Relaxed structures: P63/mmc Zr(10-11) on I4/mcm Nb5Ge3(110)

6 cells of Zr(10-11) on 3 of Nb5Ge3(110), with [1-10-1] along [1-1-1]; the film is strained by +0.7% and −3.5% in the plane and +1.6% along its normal. The learned potential PET-MAD placed the film on the substrate, for up to three pairs of terminations. DFT then relaxed up to 6 Å on each side of the interface, with the rest of the substrate held and the rest of the film rigid, and the same atoms of each slab alone.

The interface (Ge36Nb60Zr60), relaxed in r2SCAN+rVV10:
156
Lattice="-2.5615 7.1854 0 -12.8075 -7.1854 0 0 0 40.32" pbc="T T F"
Ge -11.529 -0.001 7.348
Ge -6.406 -0.001 7.348
Ge -1.283 -0.001 7.348
Nb -10.267 -5.06 8.297
Ge -12.799 -3.594 8.321
Ge -7.676 -3.594 8.321
Nb -10.219 -2.125 8.301
Nb -5.096 -2.125 8.301
Nb -7.706 2.125 8.297
Nb -2.583 2.125 8.297
Ge -5.115 3.591 8.321
Nb -2.534 5.061 8.301
Nb -12.727 -6.127 9.377
Nb -12.876 -1.06 9.376
Nb -7.753 -1.06 9.376
Nb -2.63 -1.06 9.376
Nb -10.166 1.058 9.377
Nb -5.043 1.058 9.377
Nb -14.079 -3.585 10.745
Nb -11.534 -3.6 10.75
Nb -8.956 -3.585 10.745
Nb -8.973 3.585 10.75
Nb -6.395 3.6 10.745
Nb -3.85 3.585 10.75
Ge -10.279 -1.218 10.79
Ge -5.156 -1.218 10.79
Ge -12.774 1.219 10.789
Ge -7.651 1.219 10.789
Ge -2.527 1.219 10.789
Ge -2.595 5.967 10.79
Nb -12.802 -6.132 12.225
Nb -12.815 -1.052 12.226
Nb -7.692 -1.052 12.226
Nb -2.569 -1.052 12.226
Nb -10.241 1.054 12.225
Nb -5.118 1.054 12.225
Ge -12.807 -3.593 13.15
Ge -7.684 -3.593 13.15
Ge -5.123 3.593 13.15
Nb -10.246 -5.044 13.314
Nb -10.246 -2.142 13.314
Nb -5.123 -2.142 13.314
Nb -7.684 2.142 13.314
Nb -2.562 2.142 13.314
Nb -2.562 5.044 13.314
Ge -14.088 0 14.366
Ge -11.527 0 14.366
Ge -8.965 0 14.366
Ge -6.404 0 14.366
Ge -3.842 0 14.366
Ge -1.281 0 14.366
Nb -12.807 -5.044 15.417
Nb -12.807 -2.142 15.417
Nb -7.684 -2.142 15.417
Nb -10.246 2.142 15.417
Nb -5.123 2.142 15.417
Nb -5.123 5.044 15.417
Ge -10.246 -3.593 15.582
Ge -7.684 3.593 15.582
Ge -2.562 3.593 15.582
Nb -10.248 -1.063 16.495
Nb -5.136 -1.057 16.527
Nb -2.544 1.047 16.523
Nb -12.805 1.064 16.499
Nb -7.668 1.052 16.525
Nb -2.581 6.125 16.52
Nb -8.97 -3.593 17.949
Ge -12.833 -1.216 17.888
Ge -10.227 1.204 17.907
Ge -12.792 -5.972 17.964
Nb -11.521 -3.596 17.962
Nb -6.393 -3.582 17.985
Ge -7.711 -1.227 17.991
Ge -2.588 -1.226 17.975
Ge -5.097 1.199 17.965
Nb -6.409 3.577 17.988
Nb -3.833 3.581 17.977
Nb -1.289 3.577 17.971
Nb -12.763 1.002 19.341
Nb -10.361 -1.049 19.385
Nb -7.595 1.031 19.429
Nb -5.19 -1.01 19.523
Nb -2.509 0.971 19.529
Nb -2.657 6.184 19.475
Nb -10.265 2.169 20.332
Ge -10.196 -3.679 20.413
Nb -12.744 -2.122 20.354
Ge -2.562 3.594 20.418
Nb -12.953 -5.026 20.476
Nb -7.664 -2.135 20.548
Nb -5.088 2.105 20.461
Ge -7.594 3.601 20.459
Nb -5.043 4.994 20.455
Ge -9.082 -0.007 21.401
Ge -14.047 0.094 21.452
Ge -3.784 -0.188 21.674
Zr -6.285 0.545 22.337
Zr -10.984 -2.124 22.54
Zr -1.184 -0.383 22.509
Zr -11.61 0.602 22.568
Zr -14.132 -2.335 22.773
Zr -5.726 -2.045 22.832
Zr -2.817 2.137 22.821
Zr -8.511 2.302 22.819
Zr -8.692 -3.788 22.971
Zr -5.537 3.709 23.064
Zr -12.128 -4.989 23.172
Zr -8.588 -0.911 23.852
Zr -3.7 -0.716 24.736
Zr -3.476 5.029 25.185
Zr -13.765 -0.253 25.284
Zr -10.229 -4.576 25.388
Zr -13.411 -3.347 25.397
Zr -6.607 0.288 25.355
Zr -9.859 1.389 25.366
Zr -1.391 0.938 25.503
Zr -10.918 -1.565 25.608
Zr -7.304 3.455 25.572
Zr -7.601 -2.829 25.716
Zr -4.344 2.195 25.674
Zr -12.157 -5.163 27.705
Zr -5.753 -1.57 27.705
Zr -8.742 -0.372 27.705
Zr -11.73 0.825 27.705
Zr -2.338 3.22 27.705
Zr -5.326 4.418 27.705
Zr -9.741 -3.278 28.106
Zr -12.729 -2.08 28.106
Zr -3.337 0.315 28.106
Zr -6.326 1.513 28.106
Zr -9.314 2.71 28.106
Zr -2.91 6.303 28.106
Zr -7.695 -2.15 30.163
Zr -10.683 -0.953 30.163
Zr -13.672 0.245 30.163
Zr -1.291 1.442 30.163
Zr -4.28 2.64 30.163
Zr -7.268 3.837 30.163
Zr -11.516 -3.946 30.684
Zr -5.112 -0.354 30.684
Zr -8.1 0.844 30.684
Zr -11.089 2.042 30.684
Zr -1.696 4.437 30.684
Zr -4.685 5.634 30.684
Zr -9.505 -2.631 32.568
Zr -12.493 -1.433 32.568
Zr -3.101 0.962 32.568
Zr -6.09 2.159 32.568
Zr -9.078 3.357 32.568
Zr -2.674 6.95 32.568
Zr -10.389 -5.679 32.977
Zr -13.377 -4.481 32.977
Zr -3.985 -2.086 32.977
Zr -6.973 -0.888 32.977
Zr -9.962 0.309 32.977
Zr -3.558 3.902 32.977

The strained slab of P63/mmc Zr(10-11) alone (Zr60), relaxed in r2SCAN+rVV10:
60
Lattice="-2.5615 7.1854 0 -12.8075 -7.1854 0 0 0 24" pbc="T T F"
Zr -8.451 -4.063 6.904
Zr -11.441 -2.866 6.902
Zr -14.429 -1.667 6.903
Zr -2.048 -0.47 6.904
Zr -5.037 0.727 6.902
Zr -8.025 1.925 6.904
Zr -12.318 -5.886 7.321
Zr -5.913 -2.293 7.32
Zr -8.902 -1.097 7.321
Zr -11.891 0.1 7.322
Zr -2.498 2.497 7.321
Zr -5.487 3.694 7.322
Zr -10.346 -4.583 9.255
Zr -13.334 -3.385 9.255
Zr -3.943 -0.991 9.255
Zr -6.93 0.207 9.255
Zr -9.919 1.404 9.256
Zr -3.515 4.997 9.256
Zr -7.81 -2.757 9.731
Zr -10.798 -1.56 9.731
Zr -13.787 -0.363 9.731
Zr -1.406 0.835 9.731
Zr -4.394 2.033 9.731
Zr -7.383 3.23 9.731
Zr -12.204 -5.24 11.797
Zr -5.801 -1.647 11.797
Zr -8.789 -0.449 11.797
Zr -11.777 0.748 11.797
Zr -2.385 3.143 11.797
Zr -5.374 4.341 11.797
Zr -9.788 -3.355 12.199
Zr -12.777 -2.157 12.199
Zr -3.385 0.238 12.199
Zr -6.373 1.436 12.199
Zr -9.361 2.633 12.199
Zr -2.958 6.226 12.199
Zr -7.742 -2.227 14.255
Zr -10.73 -1.03 14.255
Zr -13.719 0.168 14.255
Zr -1.338 1.365 14.255
Zr -4.327 2.563 14.255
Zr -7.315 3.76 14.255
Zr -11.563 -4.023 14.776
Zr -5.159 -0.431 14.776
Zr -8.147 0.767 14.776
Zr -11.136 1.964 14.776
Zr -1.744 4.36 14.776
Zr -4.732 5.557 14.776
Zr -9.552 -2.708 16.66
Zr -12.541 -1.51 16.66
Zr -3.148 0.885 16.66
Zr -6.137 2.082 16.66
Zr -9.125 3.28 16.66
Zr -2.722 6.873 16.66
Zr -10.436 -5.756 17.07
Zr -13.424 -4.558 17.07
Zr -4.032 -2.163 17.07
Zr -7.02 -0.966 17.07
Zr -10.009 0.232 17.07
Zr -3.605 3.825 17.07

The interface (Ge36Nb60Zr60), relaxed in r2SCAN+rVV10:
156
Lattice="-2.5615 7.1854 0 -12.8075 -7.1854 0 0 0 40.32" pbc="T T F"
Ge -14.085 0.003 7.446
Ge -8.962 0.003 7.446
Ge -3.839 0.003 7.446
Ge -11.527 0.001 7.451
Ge -6.404 0.001 7.451
Ge -1.281 0.001 7.451
Nb -10.242 -5.068 8.503
Nb -10.24 -2.115 8.503
Nb -5.117 -2.115 8.503
Nb -7.68 2.117 8.503
Nb -2.557 2.117 8.503
Nb -2.556 5.07 8.503
Ge -12.806 -3.594 8.569
Ge -7.683 -3.594 8.569
Ge -5.122 3.591 8.569
Nb -12.806 -6.118 9.603
Nb -12.804 -1.071 9.602
Nb -7.681 -1.071 9.602
Nb -2.558 -1.071 9.602
Nb -10.245 1.068 9.603
Nb -5.122 1.068 9.603
Nb -14.081 -3.593 10.995
Nb -11.538 -3.592 10.995
Nb -8.958 -3.593 10.995
Nb -6.415 -3.592 10.995
Ge -10.248 -1.216 11.014
Ge -5.125 -1.216 11.014
Ge -12.811 1.217 11.012
Ge -7.688 1.217 11.012
Ge -2.565 1.217 11.012
Nb -6.397 3.593 10.995
Nb -3.854 3.594 10.995
Ge -2.563 5.97 11.014
Nb -12.81 -6.134 12.469
Nb -12.809 -1.048 12.469
Nb -7.686 -1.048 12.469
Nb -2.563 -1.048 12.469
Nb -10.248 1.051 12.469
Nb -5.125 1.051 12.469
Ge -12.807 -3.593 13.385
Ge -7.684 -3.593 13.385
Ge -5.123 3.593 13.385
Nb -10.246 -5.044 13.55
Nb -10.246 -2.142 13.55
Nb -5.123 -2.142 13.55
Nb -7.684 2.142 13.55
Nb -2.562 2.142 13.55
Nb -2.562 5.044 13.55
Ge -14.088 0 14.601
Ge -11.527 0 14.601
Ge -8.965 0 14.601
Ge -6.404 0 14.601
Ge -3.842 0 14.601
Ge -1.281 0 14.601
Nb -12.82 -5.061 15.641
Nb -7.678 -2.127 15.631
Nb -5.129 2.136 15.626
Nb -5.114 5.048 15.628
Nb -12.79 -2.138 15.655
Nb -10.265 2.134 15.659
Ge -10.242 -3.595 15.799
Ge -7.689 3.598 15.801
Ge -2.554 3.593 15.818
Nb -10.255 -1.052 16.773
Nb -5.11 -1.06 16.752
Nb -12.811 1.044 16.777
Nb -7.7 1.079 16.757
Nb -2.567 1.058 16.753
Nb -2.557 6.123 16.768
Nb -11.53 -3.613 18.145
Ge -7.679 -1.172 18.139
Ge -2.537 -1.23 18.14
Ge -5.178 1.231 18.134
Ge -12.81 -5.978 18.18
Nb -8.959 -3.57 18.166
Nb -6.402 -3.572 18.171
Ge -12.797 -1.234 18.2
Ge -10.24 1.212 18.211
Nb -6.416 3.609 18.187
Nb -3.846 3.572 18.205
Nb -1.298 3.568 18.208
Nb -2.513 6.13 19.646
Nb -5.121 -0.923 19.68
Nb -2.555 0.936 19.692
Nb -7.738 1.052 19.706
Nb -12.818 0.93 19.806
Nb -10.26 -0.913 19.892
Ge -10.281 -3.614 20.506
Nb -12.726 -2.355 20.643
Nb -7.663 -2.087 20.575
Nb -5.114 2.151 20.602
Ge -7.71 3.697 20.613
Nb -5.09 5.041 20.602
Nb -12.873 -5.095 20.687
Nb -10.439 2.282 20.654
Ge -2.574 3.534 20.69
Zr -0.327 -0.101 22.419
Zr -12.644 -0.527 22.523
Zr -4.458 -1.381 22.626
Zr -7.364 -0.097 22.6
Zr -3.091 1.369 22.561
Zr -9.9 -2.008 22.71
Zr -10.693 -4.923 22.948
Zr -6.517 2.74 22.937
Zr -6.866 -3.253 23.024
Zr -3.937 4.331 23.145
Zr -13.722 -3.664 23.206
Zr -10.223 1.043 23.227
Zr -5.256 0.868 25.046
Zr -2.373 -0.328 25.066
Zr -11.673 -2.728 25.204
Zr -14.765 -1.471 25.171
Zr -8.75 -3.909 25.289
Zr -8.246 2.024 25.304
Zr -12.694 -5.656 25.488
Zr -9.191 -0.843 25.525
Zr -12.261 0.357 25.537
Zr -6.254 -1.966 25.588
Zr -2.875 2.763 25.586
Zr -5.907 4.006 25.624
Zr -10.654 -4.519 27.642
Zr -13.642 -3.321 27.642
Zr -4.25 -0.926 27.642
Zr -7.238 0.271 27.642
Zr -10.227 1.469 27.642
Zr -3.823 5.061 27.642
Zr -8.238 -2.634 28.043
Zr -11.226 -1.437 28.043
Zr -14.214 -0.239 28.043
Zr -1.834 0.959 28.043
Zr -4.822 2.156 28.043
Zr -7.811 3.354 28.043
Zr -12.595 -5.1 30.1
Zr -6.191 -1.507 30.1
Zr -9.18 -0.309 30.1
Zr -12.168 0.888 30.1
Zr -2.776 3.284 30.1
Zr -5.765 4.481 30.1
Zr -10.012 -3.303 30.621
Zr -13.001 -2.105 30.621
Zr -3.608 0.29 30.621
Zr -6.597 1.487 30.621
Zr -9.585 2.685 30.621
Zr -3.182 6.278 30.621
Zr -8.002 -1.987 32.505
Zr -10.99 -0.79 32.505
Zr -13.978 0.408 32.505
Zr -1.598 1.605 32.505
Zr -4.586 2.803 32.505
Zr -7.575 4 32.505
Zr -11.873 -3.838 32.914
Zr -5.47 -0.245 32.914
Zr -8.458 0.953 32.914
Zr -11.447 2.15 32.914
Zr -2.054 4.545 32.914
Zr -5.043 5.743 32.914

The interface (Ge36Nb60Zr60), relaxed in r2SCAN+rVV10:
156
Lattice="-2.5615 7.1854 0 -12.8075 -7.1854 0 0 0 38.4" pbc="T T F"
Nb -10.24 -4.971 6.726
Ge -12.8 -3.596 6.651
Ge -7.677 -3.596 6.651
Nb -10.243 -2.228 6.739
Nb -5.12 -2.228 6.739
Nb -7.679 2.214 6.726
Nb -2.556 2.214 6.726
Ge -5.116 3.59 6.651
Nb -2.559 4.957 6.739
Nb -12.804 -6.113 7.733
Nb -12.8 -1.07 7.728
Nb -7.677 -1.07 7.728
Nb -2.554 -1.07 7.728
Nb -10.243 1.072 7.733
Nb -5.12 1.072 7.733
Nb -14.086 -3.594 9.104
Nb -11.531 -3.593 9.107
Nb -8.963 -3.594 9.104
Nb -6.408 -3.593 9.107
Ge -12.81 1.214 9.149
Ge -7.687 1.214 9.149
Ge -2.564 1.214 9.149
Nb -6.401 3.592 9.104
Nb -3.846 3.592 9.107
Ge -10.249 -1.214 9.15
Ge -5.126 -1.214 9.15
Ge -2.564 5.972 9.15
Nb -12.809 -6.132 10.568
Nb -12.809 -1.052 10.567
Nb -7.686 -1.052 10.567
Nb -2.563 -1.052 10.567
Nb -10.248 1.053 10.568
Nb -5.125 1.053 10.568
Ge -12.807 -3.593 11.505
Ge -7.684 -3.593 11.505
Ge -5.123 3.593 11.505
Nb -10.246 -5.044 11.669
Nb -10.246 -2.142 11.669
Nb -5.123 -2.142 11.669
Nb -7.684 2.142 11.669
Nb -2.562 2.142 11.669
Nb -2.562 5.044 11.669
Ge -14.088 0 12.721
Ge -11.527 0 12.721
Ge -8.965 0 12.721
Ge -6.404 0 12.721
Ge -3.842 0 12.721
Ge -1.281 0 12.721
Nb -12.807 -5.044 13.772
Nb -12.807 -2.142 13.772
Nb -7.684 -2.142 13.772
Nb -10.246 2.142 13.772
Nb -5.123 2.142 13.772
Nb -5.123 5.044 13.772
Ge -10.246 -3.593 13.937
Ge -7.684 3.593 13.937
Ge -2.562 3.593 13.937
Nb -10.255 -1.055 14.84
Nb -7.673 1.052 14.846
Nb -5.127 -1.051 14.878
Nb -12.804 1.059 14.877
Nb -2.554 1.053 14.879
Nb -2.571 6.144 14.88
Ge -12.799 -5.944 16.335
Nb -11.515 -3.573 16.341
Nb -8.98 -3.601 16.328
Ge -12.838 -1.211 16.319
Ge -7.679 -1.22 16.285
Ge -2.55 -1.227 16.329
Ge -10.255 1.214 16.276
Ge -5.103 1.229 16.334
Nb -8.946 3.588 16.343
Nb -6.419 3.585 16.35
Nb -3.839 3.591 16.332
Nb -1.288 3.612 16.338
Nb -10.347 -1.066 17.667
Nb -5.117 -1.11 17.667
Nb -12.797 1.104 17.709
Nb -7.61 1.052 17.716
Nb -2.553 1.073 17.739
Nb -2.537 6.138 17.753
Nb -7.726 -2.253 18.762
Nb -10.192 2.189 18.757
Ge -2.584 3.595 18.766
Nb -12.856 -4.943 18.86
Ge -10.287 -3.536 18.902
Nb -12.803 -2.039 18.884
Nb -5.192 2.098 18.907
Nb -5.071 5.023 18.873
Ge -7.654 3.563 18.961
Ge -8.987 -0.099 19.603
Ge -6.453 -0.19 19.825
Ge -3.901 -0.067 19.778
Ge -1.244 0.045 19.834
Ge -11.448 0.097 19.868
Ge -14.027 0.198 19.883
Zr -2.304 5.096 21.136
Zr -2.759 2.124 21.22
Zr -9.057 -4.67 21.336
Zr -8.115 1.665 21.298
Zr -12.036 -3.47 21.55
Zr -6.474 -2.488 21.558
Zr -5.875 3.578 21.555
Zr -9.685 -1.548 21.731
Zr -2.585 -0.943 21.94
Zr -5.309 0.643 22.061
Zr -12.853 -6.292 22.169
Zr -12.621 -0.518 22.207
Zr -13.899 -3.908 23.939
Zr -4.02 4.303 23.938
Zr -7.487 -0.386 24.006
Zr -10.376 0.877 23.989
Zr -10.816 -5.139 24.076
Zr -4.538 -1.663 24.106
Zr -8.353 -3.267 24.225
Zr -7.893 2.68 24.299
Zr -11.371 -2.09 24.479
Zr -14.516 -0.944 24.483
Zr -2.142 0.375 24.537
Zr -4.999 1.518 24.671
Zr -12.799 -5.767 26.517
Zr -6.395 -2.174 26.517
Zr -9.383 -0.976 26.517
Zr -12.372 0.221 26.517
Zr -2.98 2.616 26.517
Zr -5.968 3.814 26.517
Zr -10.383 -3.882 26.919
Zr -13.371 -2.684 26.919
Zr -3.979 -0.289 26.919
Zr -6.968 0.909 26.919
Zr -9.956 2.106 26.919
Zr -3.552 5.699 26.919
Zr -8.337 -2.754 28.976
Zr -11.325 -1.557 28.976
Zr -14.313 -0.359 28.976
Zr -1.933 0.838 28.976
Zr -4.921 2.036 28.976
Zr -7.91 3.234 28.976
Zr -12.157 -4.55 29.497
Zr -5.754 -0.958 29.497
Zr -8.742 0.24 29.497
Zr -11.73 1.438 29.497
Zr -2.338 3.833 29.497
Zr -5.327 5.03 29.497
Zr -10.147 -3.235 31.38
Zr -13.135 -2.037 31.38
Zr -3.743 0.358 31.38
Zr -6.731 1.555 31.38
Zr -9.72 2.753 31.38
Zr -3.316 6.346 31.38
Zr -7.615 -1.492 31.79
Zr -10.603 -0.295 31.79
Zr -13.592 0.903 31.79
Zr -1.211 2.1 31.79
Zr -4.2 3.298 31.79
Zr -7.188 4.495 31.79
